Relaxed surfaces of As3In4Te2Rb (P-4m2)

Miller indices refer to the conventional cell with roughly a = 4.3 Å, c = 17.0 Å. A slab's termination, or an adsorbate's site, needn't be the most stable one. Unless it was free, the lattice is the bulk crystal's, which may come from another functional.

A (001) slab (3 As, 4 In, 1 Rb and 2 Te atoms), relaxed in r2SCAN with the first 4 atoms held:
10
Lattice="4.3651 0 0 0 4.3651 0 0 0 30.6691" pbc="T T F"
In 0 2.183 12.731
As 0 0 14.24
In 2.183 0 15.748
As 2.183 2.183 17.256
Te 0 0 7.992
In 2.183 0 9.698
As 2.183 2.183 11.261
In 0 2.183 18.721
Te 0 0 20.581
Rb 2.183 2.183 22.352
